Relaxed surfaces of PbCaAlNbO6 (R3)

Miller indices refer to the conventional cell with roughly a = 5.5 Å, c = 13.4 Å. A slab's termination, or an adsorbate's site, needn't be the most stable one. Unless it was free, the lattice is the bulk crystal's, which may come from another functional.

A (01-12) slab (3 Al, 3 Ca, 3 Nb, 18 O and 3 Pb atoms), relaxed in r2SCAN with the first 10 atoms held:
30
Lattice="5.4741 0 0 0 5.4866 0 0 0 24.9528" pbc="T T F"
Pb 2.721 0 11.426
Ca 5.43 2.743 11.445
O 5.466 5.189 11.385
O 2.736 2.936 11.455
O 1.242 1.545 13.148
O 3.986 1.304 13.217
Nb 5.468 0 13.36
Al 2.726 2.743 13.364
O 4.179 3.99 13.488
O 1.54 4.239 13.568
Pb 5.234 2.481 7.45
O 0.09 0.311 7.605
O 2.819 2.323 7.556
Ca 2.39 0.054 7.792
O 1.122 3.946 9.289
O 3.85 4.386 9.262
Al 5.394 0.003 9.445
Nb 2.681 2.769 9.463
O 1.511 1.178 9.66
O 4.371 1.617 9.668
O 5.441 0.17 15.333
O 2.731 2.449 15.291
Pb 0.007 2.785 15.403
Ca 2.761 5.397 15.461
O 1.371 4.138 17.127
O 4.101 4.135 17.13
Al 0 5.479 17.128
Nb 2.737 2.632 17.162
O 1.351 1.316 17.397
O 4.12 1.318 17.408
